Relaxed structures: Sb4Te3

In Sb4Te3, one Te atom in 12 (3-fold site) was replaced by S or Br. All runs used one cell of 28 atoms, in which the atoms and the lattice relaxed.

Sb4Te3 (R-3m), relaxed in optB88-vdW (VASP):
{"group": "R-3m", "cell": {"a": 4.373, "c": 41.897}, "sites": [["Sb", "6c", 0, 0, 0.1482], ["Sb", "6c", 0, 0, 0.2859], ["Te", "3a", 0, 0, 0], ["Te", "6c", 0, 0, 0.4215]]}

Sb4Te3 (R-3m), relaxed in MS-PBEl (VASP):
{"group": "R-3m", "cell": {"a": 4.332, "c": 40.559}, "sites": [["Sb", "6c", 0, 0, 0.1476], ["Sb", "6c", 0, 0, 0.2854], ["Te", "3a", 0, 0, 0], ["Te", "6c", 0, 0, 0.4233]]}

S substituting for Te (3-fold site) in Sb4Te3 (R-3m), 1 in 12, relaxed in r2SCAN (our DFT code):
{"group": "R3m", "cell": {"a": 8.573, "c": 43.555}, "sites": [["S", "3a", 0, 0, 0.9082], ["Sb", "3a", 0, 0, 0.2165], ["Sb", "3a", 0, 0, 0.3486], ["Sb", "3a", 0, 0, 0.6494], ["Sb", "3a", 0, 0, 0.7901], ["Sb", "9b", 0.0041, 0.502, 0.6477], ["Sb", "9b", 0.1675, 0.3351, 0.6839], ["Sb", "9b", 0.1681, 0.3363, 0.1211], ["Sb", "9b", 0.1734, 0.3469, 0.5457], ["Te", "3a", 0, 0, 0.0826], ["Te", "3a", 0, 0, 0.5022], ["Te", "9b", 0.1668, 0.3337, 0.4159], ["Te", "9b", 0.1671, 0.3342, 0.834], ["Te", "9b", 0.1675, 0.335, 0.2524]]}

S substituting for Te (3-fold site) in Sb4Te3 (R-3m), 1 in 12, relaxed in PBEsol (our DFT code):
{"group": "R3m", "cell": {"a": 8.545, "c": 40.589}, "sites": [["S", "3a", 0, 0, 0.9144], ["Sb", "3a", 0, 0, 0.2163], ["Sb", "3a", 0, 0, 0.3501], ["Sb", "3a", 0, 0, 0.6483], ["Sb", "3a", 0, 0, 0.7858], ["Sb", "9b", 0.0042, 0.5021, 0.6465], ["Sb", "9b", 0.1678, 0.3357, 0.6857], ["Sb", "9b", 0.1682, 0.3363, 0.1193], ["Sb", "9b", 0.1735, 0.3471, 0.5489], ["Te", "3a", 0, 0, 0.0778], ["Te", "3a", 0, 0, 0.5031], ["Te", "9b", 0.0007, 0.5004, 0.077], ["Te", "9b", 0.1667, 0.3334, 0.8337], ["Te", "9b", 0.1671, 0.3341, 0.2571]]}

S substituting for Te (3-fold site) in Sb4Te3 (R-3m), 1 in 12, relaxed in MS-PBEl (VASP):
{"group": "R3m", "cell": {"a": 8.607, "c": 40.859}, "sites": [["S", "3a", 0, 0, 0.9126], ["Sb", "3a", 0, 0, 0.2167], ["Sb", "3a", 0, 0, 0.3516], ["Sb", "3a", 0, 0, 0.6484], ["Sb", "3a", 0, 0, 0.7863], ["Sb", "9b", 0.0011, 0.5005, 0.6473], ["Sb", "9b", 0.1676, 0.3353, 0.686], ["Sb", "9b", 0.168, 0.336, 0.119], ["Sb", "9b", 0.1728, 0.3456, 0.5481], ["Te", "3a", 0, 0, 0.0776], ["Te", "3a", 0, 0, 0.5024], ["Te", "9b", 0.1669, 0.3338, 0.4104], ["Te", "9b", 0.1672, 0.3343, 0.8336], ["Te", "9b", 0.1673, 0.3345, 0.2571]]}

S substituting for Te (3-fold site) in Sb4Te3 (R-3m), 1 in 12, relaxed in HSE06 (our DFT code):
{"group": "R3m", "cell": {"a": 8.531, "c": 42.869}, "sites": [["S", "3a", 0, 0, 0.5916], ["Sb", "3a", 0, 0, 0.1506], ["Sb", "3a", 0, 0, 0.2827], ["Sb", "3a", 0, 0, 0.71], ["Sb", "3a", 0, 0, 0.8506], ["Sb", "9b", 0.0012, 0.5006, 0.1487], ["Sb", "9b", 0.0036, 0.5018, 0.713], ["Sb", "9b", 0.0139, 0.507, 0.2875], ["Sb", "9b", 0.1684, 0.3369, 0.1854], ["Te", "3a", 0, 0, 0.4185], ["Te", "3a", 0, 0, 0.9981], ["Te", "9b", 0.0012, 0.5006, 0.4184], ["Te", "9b", 0.0013, 0.5007, 0.9995], ["Te", "9b", 0.0022, 0.5011, 0.5801]]}

S substituting for Te (3-fold site) in Sb4Te3 (R-3m), 1 in 12, relaxed in HISS (our DFT code):
{"group": "R3m", "cell": {"a": 8.495, "c": 43.457}, "sites": [["S", "3a", 0, 0, 0.0933], ["Sb", "3a", 0, 0, 0.2075], ["Sb", "3a", 0, 0, 0.3502], ["Sb", "3a", 0, 0, 0.6513], ["Sb", "3a", 0, 0, 0.7812], ["Sb", "9b", 0.0013, 0.5007, 0.6492], ["Sb", "9b", 0.0052, 0.5026, 0.2133], ["Sb", "9b", 0.0149, 0.5075, 0.7885], ["Sb", "9b", 0.1688, 0.3376, 0.685], ["Te", "3a", 0, 0, 0.4985], ["Te", "3a", 0, 0, 0.9177], ["Te", "9b", 0.0005, 0.5002, 0.4993], ["Te", "9b", 0.0013, 0.5007, 0.9171], ["Te", "9b", 0.0029, 0.5014, 0.081]]}

Br substituting for Te (3-fold site) in Sb4Te3 (R-3m), 1 in 12, relaxed in r2SCAN (our DFT code):
{"group": "R3m", "cell": {"a": 8.675, "c": 42.824}, "sites": [["Br", "3a", 0, 0, 0.4184], ["Sb", "3a", 0, 0, 0.1499], ["Sb", "3a", 0, 0, 0.2885], ["Sb", "3a", 0, 0, 0.7134], ["Sb", "3a", 0, 0, 0.852], ["Sb", "9b", 0.0036, 0.5018, 0.286], ["Sb", "9b", 0.0076, 0.5038, 0.7111], ["Sb", "9b", 0.1667, 0.3334, 0.1851], ["Sb", "9b", 0.167, 0.3341, 0.4832], ["Te", "3a", 0, 0, 0.0034], ["Te", "3a", 0, 0, 0.5805], ["Te", "9b", 0.1677, 0.3354, 0.9149], ["Te", "9b", 0.1677, 0.3354, 0.333], ["Te", "9b", 0.1682, 0.3364, 0.7513]]}

Br substituting for Te (3-fold site) in Sb4Te3 (R-3m), 1 in 12, relaxed in PBEsol (our DFT code):
{"group": "R3m", "cell": {"a": 8.653, "c": 40.169}, "sites": [["Br", "3a", 0, 0, 0.9213], ["Sb", "3a", 0, 0, 0.2162], ["Sb", "3a", 0, 0, 0.3528], ["Sb", "3a", 0, 0, 0.6476], ["Sb", "3a", 0, 0, 0.787], ["Sb", "9b", 0.0009, 0.5005, 0.3525], ["Sb", "9b", 0.0036, 0.5018, 0.7842], ["Sb", "9b", 0.0067, 0.5034, 0.2132], ["Sb", "9b", 0.1674, 0.3348, 0.9814], ["Te", "3a", 0, 0, 0.076], ["Te", "3a", 0, 0, 0.503], ["Te", "9b", 0.168, 0.3359, 0.2564], ["Te", "9b", 0.168, 0.336, 0.8336], ["Te", "9b", 0.1681, 0.3362, 0.4108]]}

Br substituting for Te (3-fold site) in Sb4Te3 (R-3m), 1 in 12, relaxed in optB88-vdW (VASP):
{"group": "R3m", "cell": {"a": 8.797, "c": 41.407}, "sites": [["Br", "3a", 0, 0, 0.5793], ["Sb", "3a", 0, 0, 0.1477], ["Sb", "3a", 0, 0, 0.2841], ["Sb", "3a", 0, 0, 0.7125], ["Sb", "3a", 0, 0, 0.8518], ["Sb", "9b", 0.0012, 0.5006, 0.8516], ["Sb", "9b", 0.1669, 0.3338, 0.4813], ["Sb", "9b", 0.1684, 0.3368, 0.0489], ["Sb", "9b", 0.1699, 0.3399, 0.6206], ["Te", "3a", 0, 0, 0.4228], ["Te", "3a", 0, 0, 0.9964], ["Te", "9b", 0.0018, 0.5009, 0.9998], ["Te", "9b", 0.0022, 0.5011, 0.4214], ["Te", "9b", 0.0025, 0.5013, 0.5782]]}

Br substituting for Te (3-fold site) in Sb4Te3 (R-3m), 1 in 12, relaxed in MS-PBEl (VASP):
{"group": "R3m", "cell": {"a": 8.717, "c": 40.385}, "sites": [["Br", "3a", 0, 0, 0.0797], ["Sb", "3a", 0, 0, 0.2127], ["Sb", "3a", 0, 0, 0.3523], ["Sb", "3a", 0, 0, 0.6457], ["Sb", "3a", 0, 0, 0.7837], ["Sb", "9b", 0.0043, 0.5021, 0.3511], ["Sb", "9b", 0.1674, 0.3347, 0.9804], ["Sb", "9b", 0.1689, 0.3379, 0.5493], ["Sb", "9b", 0.1714, 0.3429, 0.121], ["Te", "3a", 0, 0, 0.4978], ["Te", "3a", 0, 0, 0.9245], ["Te", "9b", 0.0032, 0.5016, 0.0771], ["Te", "9b", 0.0033, 0.5017, 0.4999], ["Te", "9b", 0.0034, 0.5017, 0.9224]]}
